Relaxed structures: C3ClN

In C3ClN, every Cl atom was replaced by F, Br or I. Each began in the structure of C3ClN, and the atoms and the lattice relaxed within its symmetry.

C3ClN (P21/m), relaxed in rVV10 (our DFT code):
{"group": "P2_1/m", "cell": {"a": 4.864, "b": 5.888, "c": 6.022, "beta": 97.27}, "sites": [["C", "2e", 0.0358, 0.25, 0.2266], ["C", "2e", 0.1156, 0.75, 0.6265], ["C", "2e", 0.2823, 0.75, 0.462], ["Cl", "2e", 0.2364, 0.25, 0.0321], ["N", "2e", 0.426, 0.75, 0.3197]]}

C3ClN (P21/m), relaxed in r2SCAN+D3(BJ) (our DFT code):
{"group": "P2_1/m", "cell": {"a": 4.877, "b": 5.912, "c": 6.053, "beta": 96.9}, "sites": [["C", "2e", 0.0361, 0.25, 0.228], ["C", "2e", 0.1143, 0.75, 0.6265], ["C", "2e", 0.2804, 0.75, 0.4634], ["Cl", "2e", 0.2343, 0.25, 0.0355], ["N", "2e", 0.4229, 0.75, 0.3225]]}

C3ClN (P21/m), relaxed in vdW-DF3-opt1 (Quantum ESPRESSO):
{"group": "P2_1/m", "cell": {"a": 4.821, "b": 5.78, "c": 5.944, "beta": 98.06}, "sites": [["C", "2e", 0.0375, 0.25, 0.2258], ["C", "2e", 0.1149, 0.75, 0.6261], ["C", "2e", 0.2821, 0.75, 0.4614], ["Cl", "2e", 0.2382, 0.25, 0.0311], ["N", "2e", 0.4271, 0.75, 0.3181]]}

C3ClN (P21/m), relaxed in r2SCAN+rVV10+SOC (our DFT code):
{"group": "P2_1/m", "cell": {"a": 4.854, "b": 5.854, "c": 6.012, "beta": 97.57}, "sites": [["C", "2e", 0.035, 0.25, 0.228], ["C", "2e", 0.1156, 0.75, 0.6263], ["C", "2e", 0.282, 0.75, 0.463], ["Cl", "2e", 0.2335, 0.25, 0.0353], ["N", "2e", 0.4247, 0.75, 0.322]]}

C3FN (P21/m), relaxed in rVV10 (our DFT code) (doubtful: two programs disagree under rVV10):
{"group": "P2_1/m", "cell": {"a": 4.376, "b": 5.672, "c": 6.064, "beta": 97.6}, "sites": [["C", "2e", 0.0079, 0.75, 0.7896], ["C", "2e", 0.1492, 0.75, 0.6311], ["C", "2e", 0.2958, 0.75, 0.4466], ["F", "2e", 0.1463, 0.25, 0.0468], ["N", "2e", 0.42, 0.75, 0.2869]]}

C3FN (P21/m), relaxed in r2SCAN+rVV10+SOC (our DFT code):
{"group": "P2_1/m", "cell": {"a": 4.398, "b": 5.598, "c": 5.977, "beta": 98.4}, "sites": [["C", "2e", 0.0043, 0.75, 0.7887], ["C", "2e", 0.1475, 0.75, 0.6322], ["C", "2e", 0.293, 0.75, 0.4476], ["F", "2e", 0.1492, 0.25, 0.0505], ["N", "2e", 0.4152, 0.75, 0.2877]]}

C3BrN (P21/m), relaxed in HSE06+D3 (VASP):
{"group": "P2_1/m", "cell": {"a": 5.298, "b": 6.494, "c": 5.954, "beta": 95.28}, "sites": [["Br", "2e", 0.2533, 0.25, 0.0202], ["C", "2e", 0.0418, 0.25, 0.2323], ["C", "2e", 0.1052, 0.75, 0.6242], ["C", "2e", 0.2726, 0.75, 0.4648], ["N", "2e", 0.4157, 0.75, 0.3287]]}

C3BrN (P21/m), relaxed in vdW-DF3-opt1 (Quantum ESPRESSO) (doubtful: it relaxed to a cell whose proportions differ from the given one's by over 8%):
{"group": "P2_1/m", "cell": {"a": 4.986, "b": 5.961, "c": 5.977, "beta": 97.29}, "sites": [["Br", "2e", 0.2559, 0.25, 0.0188], ["C", "2e", 0.042, 0.25, 0.2355], ["C", "2e", 0.1087, 0.75, 0.6178], ["C", "2e", 0.2793, 0.75, 0.4592], ["N", "2e", 0.428, 0.75, 0.3216]]}

C3IN (P21/m), relaxed in rVV10 (our DFT code):
{"group": "P2_1/m", "cell": {"a": 5.364, "b": 6.43, "c": 6.032, "beta": 96.72}, "sites": [["C", "2e", 0.0354, 0.25, 0.253], ["C", "2e", 0.1109, 0.75, 0.605], ["C", "2e", 0.2798, 0.75, 0.4547], ["I", "2e", 0.2629, 0.25, 0.0129], ["N", "2e", 0.427, 0.75, 0.3254]]}

C3IN (P21/m), relaxed in r2SCAN+D3(BJ) (our DFT code):
{"group": "P2_1/m", "cell": {"a": 5.408, "b": 6.502, "c": 6.048, "beta": 96.12}, "sites": [["C", "2e", 0.0363, 0.25, 0.2528], ["C", "2e", 0.1087, 0.75, 0.6063], ["C", "2e", 0.2759, 0.75, 0.4561], ["I", "2e", 0.2614, 0.25, 0.0169], ["N", "2e", 0.4211, 0.75, 0.3273]]}

C3IN (P21/m), relaxed in r2SCAN+rVV10+SOC (our DFT code) (doubtful: it relaxed to a cell whose proportions differ from the given one's by over 8%):
{"group": "P2_1/m", "cell": {"a": 5.342, "b": 6.398, "c": 6.067, "beta": 96.49}, "sites": [["C", "2e", 0.0344, 0.25, 0.2541], ["C", "2e", 0.1113, 0.75, 0.6052], ["C", "2e", 0.2801, 0.75, 0.4556], ["I", "2e", 0.2594, 0.25, 0.0168], ["N", "2e", 0.4267, 0.75, 0.3276]]}

C3BrN (P21/m), held on the lattice of C3ClN, relaxed in HSE06+D3 (VASP):
{"group": "P2_1/m", "cell": {"a": 5.11, "b": 6.292, "c": 5.929, "beta": 96.22}, "sites": [["Br", "2e", 0.2506, 0.25, 0.0202], ["C", "2e", 0.0375, 0.25, 0.2348], ["C", "2e", 0.1111, 0.75, 0.6201], ["C", "2e", 0.2817, 0.75, 0.4605], ["N", "2e", 0.4283, 0.75, 0.3244]]}

C3BrN (P21/m), held on the lattice of C3ClN, relaxed in rVV10 (our DFT code) (doubtful: it relaxed to a cell whose proportions differ from the given one's by over 8%):
{"group": "P2_1/m", "cell": {"a": 4.864, "b": 5.888, "c": 6.022, "beta": 97.27}, "sites": [["Br", "2e", 0.2554, 0.25, 0.0179], ["C", "2e", 0.0406, 0.25, 0.2371], ["C", "2e", 0.1112, 0.75, 0.6161], ["C", "2e", 0.2847, 0.75, 0.4573], ["N", "2e", 0.4361, 0.75, 0.3207]]}

C3BrN (P21/m), held on the lattice of C3ClN, relaxed in r2SCAN+D3(BJ) (our DFT code) (doubtful: it relaxed to a cell whose proportions differ from the given one's by over 8%):
{"group": "P2_1/m", "cell": {"a": 4.872, "b": 5.909, "c": 6.061, "beta": 96.85}, "sites": [["Br", "2e", 0.2522, 0.25, 0.0223], ["C", "2e", 0.0398, 0.25, 0.2377], ["C", "2e", 0.111, 0.75, 0.6169], ["C", "2e", 0.2833, 0.75, 0.4589], ["N", "2e", 0.4326, 0.75, 0.3231]]}

C3BrN (P21/m), held on the lattice of C3ClN, relaxed in r2SCAN+rVV10+SOC (our DFT code) (doubtful: it relaxed to a cell whose proportions differ from the given one's by over 8%):
{"group": "P2_1/m", "cell": {"a": 4.857, "b": 5.856, "c": 6.007, "beta": 97.58}, "sites": [["Br", "2e", 0.253, 0.25, 0.0218], ["C", "2e", 0.0403, 0.25, 0.2376], ["C", "2e", 0.1106, 0.75, 0.6166], ["C", "2e", 0.2834, 0.75, 0.4587], ["N", "2e", 0.4333, 0.75, 0.323]]}

C3BrN (P21/m), held on the lattice of C3ClN, relaxed in LDA (CP2K) (doubtful: it relaxed to a cell whose proportions differ from the given one's by over 8%):
{"group": "P2_1/m", "cell": {"a": 4.67, "b": 5.578, "c": 6.032, "beta": 96.35}, "sites": [["Br", "2e", 0.2547, 0.25, 0.0139], ["C", "2e", 0.0399, 0.25, 0.2358], ["C", "2e", 0.1154, 0.75, 0.6148], ["C", "2e", 0.2917, 0.75, 0.4549], ["N", "2e", 0.4477, 0.75, 0.3163]]}
